Relaxed structures from a DFT study of 2,2,6,6-tetramethyl-3,5-heptanedione (enol) adsorbed on bare Ru(0001)

They can include metastable forms and reference structures, such as a clean host or a free molecule. Learned potentials proposed many of the starting structures, and made any amorphous part.

A slab (C11H20O2Ru100), relaxed in r2SCAN+rVV10 with the first 50 atoms held:
133
Lattice="13.485 0 0 -6.7425 11.6784 0 0 0 30" pbc="T T F"
Ru 0 1.557 5
Ru 2.697 1.557 5
Ru 5.394 1.557 5
Ru 8.091 1.557 5
Ru 10.788 1.557 5
Ru -1.349 3.893 5
Ru 1.349 3.893 5
Ru 4.045 3.893 5
Ru 6.742 3.893 5
Ru 9.44 3.893 5
Ru -2.697 6.229 5
Ru 0 6.229 5
Ru 2.697 6.229 5
Ru 5.394 6.229 5
Ru 8.091 6.229 5
Ru -4.045 8.564 5
Ru -1.349 8.564 5
Ru 1.349 8.564 5
Ru 4.045 8.564 5
Ru 6.742 8.564 5
Ru -5.394 10.9 5
Ru -2.697 10.9 5
Ru 0 10.9 5
Ru 2.697 10.9 5
Ru 5.394 10.9 5
Ru 1.349 0.779 7.126
Ru 4.045 0.779 7.126
Ru 6.742 0.779 7.126
Ru 9.44 0.779 7.126
Ru 12.136 0.779 7.126
Ru 0 3.114 7.126
Ru 2.697 3.114 7.126
Ru 5.394 3.114 7.126
Ru 8.091 3.114 7.126
Ru 10.788 3.114 7.126
Ru -1.349 5.45 7.126
Ru 1.349 5.45 7.126
Ru 4.045 5.45 7.126
Ru 6.742 5.45 7.126
Ru 9.44 5.45 7.126
Ru -2.697 7.786 7.126
Ru 0 7.786 7.126
Ru 2.697 7.786 7.126
Ru 5.394 7.786 7.126
Ru 8.091 7.786 7.126
Ru -4.045 10.121 7.126
Ru -1.349 10.121 7.126
Ru 1.349 10.121 7.126
Ru 4.045 10.121 7.126
Ru 6.742 10.121 7.126
Ru 10.777 1.569 9.249
Ru -1.343 3.892 9.249
Ru 0.003 6.232 9.245
Ru -1.342 8.563 9.25
Ru 1.346 8.562 9.249
Ru 6.737 8.551 9.226
Ru -2.686 10.915 9.236
Ru 0.009 1.558 9.265
Ru 2.686 1.559 9.271
Ru 5.393 1.566 9.256
Ru 8.092 1.558 9.252
Ru 1.349 3.893 9.255
Ru 4.043 3.891 9.257
Ru 6.743 3.897 9.252
Ru 9.437 3.896 9.255
Ru -2.696 6.22 9.258
Ru 2.695 6.23 9.251
Ru 5.392 6.227 9.257
Ru 8.089 6.252 9.259
Ru -4.058 8.55 9.253
Ru 4.048 8.567 9.254
Ru -5.405 10.899 9.254
Ru 0.004 10.896 9.259
Ru 2.691 10.902 9.251
Ru 5.391 10.908 9.257
Ru 4.081 0.812 11.295
Ru 6.741 0.778 11.304
Ru 9.398 0.797 11.291
Ru 12.109 0.817 11.298
Ru 0.012 3.137 11.298
Ru 2.702 3.126 11.312
Ru 5.401 3.124 11.307
Ru 8.092 3.112 11.301
Ru 10.769 3.15 11.297
Ru -1.321 5.418 11.295
Ru 4.042 5.449 11.305
Ru 9.435 5.424 11.296
Ru 1.35 5.455 11.307
Ru 6.737 5.459 11.306
Ru -2.662 7.75 11.305
Ru 5.381 7.744 11.294
Ru 0.023 7.787 11.303
Ru 2.697 7.774 11.297
Ru -3.982 10.104 11.253
Ru -1.307 10.142 11.287
Ru 1.34 10.118 11.305
Ru 4.017 10.109 11.31
Ru 1.353 0.761 11.368
Ru 8.103 7.84 11.421
Ru 6.685 10.151 11.387
H 11.526 1.016 13.225
H -2.821 6.898 13.259
O -3.936 9.807 13.264
H 3.882 10.517 13.336
C -4.842 8.781 13.436
C 7.262 9.254 13.442
C 6.865 10.659 13.448
O -5.586 11.649 13.528
H -4.74 11.096 13.558
H 8.39 5.904 13.761
H 6.53 8.57 13.857
C 12.106 0.865 14.172
H -0.511 1.521 14.181
C -2.894 7.446 14.231
H -2.246 8.321 14.211
H 4.635 9.16 14.242
C 4.461 10.235 14.246
C 5.721 11.079 14.394
C -4.346 7.805 14.525
C 8.303 6.537 14.653
H 7.24 6.748 14.8
H 11.394 1.208 14.928
H -2.504 6.732 14.961
H 3.765 10.458 15.059
H 8.648 5.956 15.512
H -3.868 9.523 15.785
C 6.232 10.928 15.841
C -4.377 8.562 15.867
H -6.29 11.423 15.969
H 6.339 9.874 16.101
H 8.083 8.732 16.195
H 5.519 11.374 16.537
H -3.873 7.97 16.635

A slab (C11H20O2Ru100), relaxed in r2SCAN+rVV10 with the first 50 atoms held:
133
Lattice="13.485 0 0 -6.7425 11.6784 0 0 0 30" pbc="T T F"
Ru 0 1.557 5
Ru 2.697 1.557 5
Ru 5.394 1.557 5
Ru 8.091 1.557 5
Ru 10.788 1.557 5
Ru -1.349 3.893 5
Ru 1.349 3.893 5
Ru 4.045 3.893 5
Ru 6.742 3.893 5
Ru 9.44 3.893 5
Ru -2.697 6.229 5
Ru 0 6.229 5
Ru 2.697 6.229 5
Ru 5.394 6.229 5
Ru 8.091 6.229 5
Ru -4.045 8.564 5
Ru -1.349 8.564 5
Ru 1.349 8.564 5
Ru 4.045 8.564 5
Ru 6.742 8.564 5
Ru -5.394 10.9 5
Ru -2.697 10.9 5
Ru 0 10.9 5
Ru 2.697 10.9 5
Ru 5.394 10.9 5
Ru 1.349 0.779 7.126
Ru 4.045 0.779 7.126
Ru 6.742 0.779 7.126
Ru 9.44 0.779 7.126
Ru 12.136 0.779 7.126
Ru 0 3.114 7.126
Ru 2.697 3.114 7.126
Ru 5.394 3.114 7.126
Ru 8.091 3.114 7.126
Ru 10.788 3.114 7.126
Ru -1.349 5.45 7.126
Ru 1.349 5.45 7.126
Ru 4.045 5.45 7.126
Ru 6.742 5.45 7.126
Ru 9.44 5.45 7.126
Ru -2.697 7.786 7.126
Ru 0 7.786 7.126
Ru 2.697 7.786 7.126
Ru 5.394 7.786 7.126
Ru 8.091 7.786 7.126
Ru -4.045 10.121 7.126
Ru -1.349 10.121 7.126
Ru 1.349 10.121 7.126
Ru 4.045 10.121 7.126
Ru 6.742 10.121 7.126
Ru 8.093 1.557 9.248
Ru 6.743 3.895 9.249
Ru 0.003 6.238 9.23
Ru 2.69 6.224 9.248
Ru 8.089 6.225 9.242
Ru 1.344 8.55 9.235
Ru -0.021 10.914 9.239
Ru -0.005 1.554 9.255
Ru 2.696 1.562 9.253
Ru 5.392 1.564 9.253
Ru 10.788 1.563 9.257
Ru -1.352 3.891 9.256
Ru 1.342 3.888 9.258
Ru 4.045 3.886 9.255
Ru 9.442 3.894 9.25
Ru -2.692 6.229 9.254
Ru 5.396 6.226 9.253
Ru -4.042 8.564 9.255
Ru -1.328 8.552 9.272
Ru 4.046 8.559 9.259
Ru 6.748 8.568 9.253
Ru -5.402 10.897 9.26
Ru -2.716 10.906 9.254
Ru 2.708 10.903 9.264
Ru 5.384 10.898 9.269
Ru 1.346 0.779 11.305
Ru 4.032 0.8 11.299
Ru 6.729 0.816 11.287
Ru 9.455 0.821 11.298
Ru 12.135 0.785 11.309
Ru -0.006 3.109 11.306
Ru 2.686 3.11 11.302
Ru 5.402 3.103 11.304
Ru 8.093 3.113 11.306
Ru 10.79 3.128 11.31
Ru -1.338 5.447 11.302
Ru 1.332 5.413 11.289
Ru 4.053 5.412 11.311
Ru 6.776 5.425 11.289
Ru 9.435 5.449 11.303
Ru -2.708 7.756 11.299
Ru 5.441 7.779 11.304
Ru 8.133 7.787 11.295
Ru -4.086 10.129 11.298
Ru -1.396 10.146 11.305
Ru 6.758 10.136 11.3
Ru 1.29 10.18 11.26
Ru 2.735 7.719 11.395
Ru 0.023 7.861 11.412
Ru 4.035 10.108 11.361
H 5.926 7.353 13.214
H 4.482 5.473 13.339
H -2.022 9.581 13.287
O 1.056 10.019 13.274
C 1.715 7.756 13.432
C 0.603 8.717 13.419
C 3.124 8.115 13.465
O 3.454 9.505 13.51
H 2.537 9.953 13.538
H -1.797 7.104 13.736
H 1.485 6.775 13.834
C 5.513 7.782 14.166
H 5.639 8.862 14.173
H 2.955 5.448 14.286
C 3.973 5.835 14.264
C -1.502 9.758 14.26
H -1.05 10.749 14.257
C 4.071 7.349 14.405
C -0.479 8.656 14.52
C -1.183 7.307 14.623
H -0.481 6.476 14.729
H 6.179 7.343 14.914
H -2.307 9.734 14.998
H 4.537 5.346 15.063
H -1.842 7.3 15.495
H 0.809 9.872 15.797
C 3.698 7.722 15.853
C 0.207 8.964 15.865
H 3.639 8.805 15.973
H 2.739 7.284 16.127
H 0.849 8.139 16.172
H 4.453 7.34 16.543
H -0.547 9.109 16.642

The free adsorbate (C11H20O2), relaxed in r2SCAN+rVV10:
33
C11H20O2
C -2.73 0.289 1.385
C -2.494 0.663 -0.086
C -3.351 1.872 -0.45
C -2.865 -0.524 -0.987
C -1.016 0.993 -0.288
O -0.69 2.123 -0.718
C -0.024 0.006 0.011
C 1.307 0.292 -0.177
O 1.68 1.47 -0.63
C 2.454 -0.655 0.089
C 3.202 -0.877 -1.235
C 1.978 -1.998 0.638
C 3.397 0.009 1.104
H -2.163 -0.596 1.677
H -3.79 0.077 1.541
H -2.446 1.109 2.047
H -3.201 2.162 -1.49
H -3.103 2.733 0.17
H -4.406 1.629 -0.304
H -2.297 -1.42 -0.734
H -2.682 -0.289 -2.037
H -3.927 -0.752 -0.87
H -0.317 -0.962 0.381
H 0.797 1.985 -0.761
H 3.562 0.067 -1.64
H 4.057 -1.534 -1.065
H 2.552 -1.346 -1.976
H 2.842 -2.64 0.816
H 1.448 -1.881 1.585
H 1.321 -2.511 -0.067
H 4.252 -0.644 1.29
H 2.888 0.184 2.054
H 3.762 0.964 0.729

A slab (C11H20O2Ru100), relaxed in rev-vdW-DF2 with the first 50 atoms held:
133
Lattice="13.5565 0 0 -6.7782 11.7403 0 0 0 30.159" pbc="T T F"
Ru 0 1.565 5.027
Ru 2.711 1.565 5.027
Ru 5.423 1.565 5.027
Ru 8.134 1.565 5.027
Ru 10.845 1.565 5.027
Ru -1.356 3.914 5.027
Ru 1.356 3.914 5.027
Ru 4.066 3.914 5.027
Ru 6.778 3.914 5.027
Ru 9.49 3.914 5.027
Ru -2.711 6.262 5.027
Ru 0 6.262 5.027
Ru 2.711 6.262 5.027
Ru 5.423 6.262 5.027
Ru 8.134 6.262 5.027
Ru -4.066 8.609 5.027
Ru -1.356 8.609 5.027
Ru 1.356 8.609 5.027
Ru 4.066 8.609 5.027
Ru 6.778 8.609 5.027
Ru -5.423 10.958 5.027
Ru -2.711 10.958 5.027
Ru 0 10.958 5.027
Ru 2.711 10.958 5.027
Ru 5.423 10.958 5.027
Ru 1.356 0.783 7.164
Ru 4.066 0.783 7.164
Ru 6.778 0.783 7.164
Ru 9.49 0.783 7.164
Ru 12.2 0.783 7.164
Ru 0 3.131 7.164
Ru 2.711 3.131 7.164
Ru 5.423 3.131 7.164
Ru 8.134 3.131 7.164
Ru 10.845 3.131 7.164
Ru -1.356 5.479 7.164
Ru 1.356 5.479 7.164
Ru 4.066 5.479 7.164
Ru 6.778 5.479 7.164
Ru 9.49 5.479 7.164
Ru -2.711 7.827 7.164
Ru 0 7.827 7.164
Ru 2.711 7.827 7.164
Ru 5.423 7.827 7.164
Ru 8.134 7.827 7.164
Ru -4.066 10.175 7.164
Ru -1.356 10.175 7.164
Ru 1.356 10.175 7.164
Ru 4.066 10.175 7.164
Ru 6.778 10.175 7.164
Ru -0.006 1.564 9.303
Ru 2.71 1.57 9.298
Ru 5.419 1.572 9.299
Ru 8.135 1.566 9.295
Ru 10.845 1.571 9.303
Ru -1.36 3.913 9.304
Ru 1.349 3.91 9.306
Ru 4.066 3.909 9.302
Ru 6.779 3.916 9.298
Ru 9.491 3.915 9.299
Ru -2.707 6.263 9.3
Ru 0.002 6.272 9.28
Ru 2.705 6.26 9.297
Ru 5.422 6.259 9.3
Ru 8.132 6.26 9.288
Ru -4.065 8.61 9.302
Ru -1.336 8.599 9.318
Ru 1.353 8.596 9.288
Ru 4.066 8.604 9.311
Ru 6.783 8.614 9.3
Ru -5.431 10.957 9.305
Ru -2.73 10.964 9.302
Ru -0.021 10.972 9.287
Ru 2.72 10.959 9.314
Ru 5.412 10.956 9.318
Ru 6.763 0.821 11.349
Ru 1.292 10.232 11.325
Ru 1.353 0.784 11.364
Ru 4.054 0.802 11.36
Ru 9.502 0.826 11.359
Ru 12.198 0.791 11.37
Ru -0.007 3.127 11.367
Ru 2.703 3.131 11.362
Ru 5.426 3.127 11.365
Ru 8.135 3.13 11.366
Ru 10.847 3.144 11.37
Ru 1.343 5.443 11.352
Ru 4.074 5.439 11.363
Ru -1.346 5.479 11.362
Ru 6.806 5.45 11.35
Ru 9.486 5.48 11.363
Ru -2.724 7.803 11.358
Ru 5.471 7.815 11.367
Ru 8.176 7.828 11.354
Ru -4.104 10.181 11.359
Ru -1.405 10.202 11.363
Ru 4.054 10.165 11.421
Ru 6.795 10.191 11.359
Ru 2.752 7.756 11.476
Ru 0.018 7.899 11.467
H 5.911 7.261 13.237
O 1.046 10.06 13.34
H -1.993 9.639 13.397
H 4.205 5.5 13.536
C 1.759 7.804 13.515
C 0.614 8.736 13.487
C 3.159 8.194 13.568
O 3.471 9.595 13.57
H 2.535 10.035 13.599
H -1.789 7.11 13.802
H 1.545 6.81 13.917
H 5.731 8.907 14.049
C 5.572 7.827 14.16
C -1.489 9.76 14.394
H -1.043 10.762 14.449
C 3.969 5.954 14.528
C 4.132 7.471 14.522
C -0.457 8.652 14.608
C -1.156 7.293 14.689
H 2.959 5.623 14.81
H -0.444 6.455 14.763
H 6.284 7.449 14.913
H -2.307 9.688 15.128
H 4.684 5.501 15.232
H -1.805 7.261 15.578
H 0.879 9.825 15.901
C 3.869 7.994 15.954
C 0.251 8.923 15.956
H 3.926 9.091 15.99
H 0.877 8.069 16.247
H 2.879 7.68 16.311
H 4.623 7.585 16.643
H -0.497 9.074 16.748

A slab (C11H20O2Ru100), relaxed in vdW-DF2 with the first 50 atoms held:
133
Lattice="13.9732 0 0 -6.9866 12.1011 0 0 0 31.086" pbc="T T F"
Ru 0 1.613 5.181
Ru 2.795 1.613 5.181
Ru 5.589 1.613 5.181
Ru 8.384 1.613 5.181
Ru 11.178 1.613 5.181
Ru -1.398 4.034 5.181
Ru 1.398 4.034 5.181
Ru 4.191 4.034 5.181
Ru 6.986 4.034 5.181
Ru 9.782 4.034 5.181
Ru -2.795 6.455 5.181
Ru 0 6.455 5.181
Ru 2.795 6.455 5.181
Ru 5.589 6.455 5.181
Ru 8.384 6.455 5.181
Ru -4.191 8.874 5.181
Ru -1.398 8.874 5.181
Ru 1.398 8.874 5.181
Ru 4.191 8.874 5.181
Ru 6.986 8.874 5.181
Ru -5.589 11.295 5.181
Ru -2.795 11.295 5.181
Ru 0 11.295 5.181
Ru 2.795 11.295 5.181
Ru 5.589 11.295 5.181
Ru 1.398 0.807 7.384
Ru 4.191 0.807 7.384
Ru 6.986 0.807 7.384
Ru 9.782 0.807 7.384
Ru 12.575 0.807 7.384
Ru 0 3.227 7.384
Ru 2.795 3.227 7.384
Ru 5.589 3.227 7.384
Ru 8.384 3.227 7.384
Ru 11.178 3.227 7.384
Ru -1.398 5.647 7.384
Ru 1.398 5.647 7.384
Ru 4.191 5.647 7.384
Ru 6.986 5.647 7.384
Ru 9.782 5.647 7.384
Ru -2.795 8.068 7.384
Ru 0 8.068 7.384
Ru 2.795 8.068 7.384
Ru 5.589 8.068 7.384
Ru 8.384 8.068 7.384
Ru -4.191 10.487 7.384
Ru -1.398 10.487 7.384
Ru 1.398 10.487 7.384
Ru 4.191 10.487 7.384
Ru 6.986 10.487 7.384
Ru -0.006 1.616 9.59
Ru 2.792 1.614 9.581
Ru 5.586 1.621 9.588
Ru 8.381 1.613 9.579
Ru 11.176 1.615 9.586
Ru -1.402 4.03 9.581
Ru 1.393 4.036 9.591
Ru 4.187 4.034 9.589
Ru 6.986 4.034 9.581
Ru 9.78 4.035 9.585
Ru -2.801 6.454 9.581
Ru 0.005 6.462 9.579
Ru 2.79 6.478 9.596
Ru 5.581 6.452 9.583
Ru 8.385 6.452 9.575
Ru -4.195 8.875 9.582
Ru -1.395 8.869 9.59
Ru 1.404 8.871 9.583
Ru 4.174 8.856 9.604
Ru 6.986 8.878 9.583
Ru -5.596 11.295 9.587
Ru -2.804 11.297 9.585
Ru -0.008 11.302 9.589
Ru 2.796 11.282 9.61
Ru 5.582 11.299 9.6
Ru 1.395 0.808 11.711
Ru 4.184 0.815 11.706
Ru 6.968 0.839 11.7
Ru 12.575 0.821 11.714
Ru 9.791 0.85 11.699
Ru -0.003 3.235 11.714
Ru 2.791 3.217 11.708
Ru 5.587 3.239 11.713
Ru 8.381 3.223 11.712
Ru 11.178 3.231 11.713
Ru -1.399 5.647 11.704
Ru 1.382 5.625 11.704
Ru 4.193 5.621 11.711
Ru 7.005 5.627 11.695
Ru 9.777 5.65 11.711
Ru -0.027 8.037 11.702
Ru 5.632 8.043 11.692
Ru -2.797 8.057 11.703
Ru 8.403 8.07 11.699
Ru -4.208 10.483 11.709
Ru -1.445 10.501 11.694
Ru 1.353 10.544 11.728
Ru 4.214 10.485 11.744
Ru 7.01 10.506 11.699
Ru 2.808 8.021 12.048
H 6.203 7.831 13.895
O 1.219 10.531 13.989
C 3.444 8.566 14.105
O 3.847 9.978 14.054
H 4.524 5.867 14.153
C 2.001 8.3 14.221
H -1.757 9.778 14.188
H 3.03 10.525 14.152
C 1.036 9.346 14.473
H 1.762 7.338 14.648
H -0.938 7.307 14.728
C 5.864 8.184 14.883
H 6.052 9.255 14.945
H -1.008 11.138 15.047
C 4.211 6.297 15.112
C 4.381 7.834 15.131
C -1.306 10.094 15.136
H 3.184 5.979 15.304
C -0.105 9.187 15.509
H 6.499 7.67 15.61
C -0.584 7.723 15.675
H 4.846 5.852 15.882
H -2.079 10.014 15.904
H 0.2 7.071 16.067
H -1.415 7.697 16.384
C 4.015 8.344 16.562
H 4.016 9.435 16.607
H 0.845 10.724 16.773
H 3.034 7.978 16.867
C 0.471 9.703 16.871
H 1.277 9.067 17.236
H 4.748 7.973 17.282
H -0.329 9.7 17.615
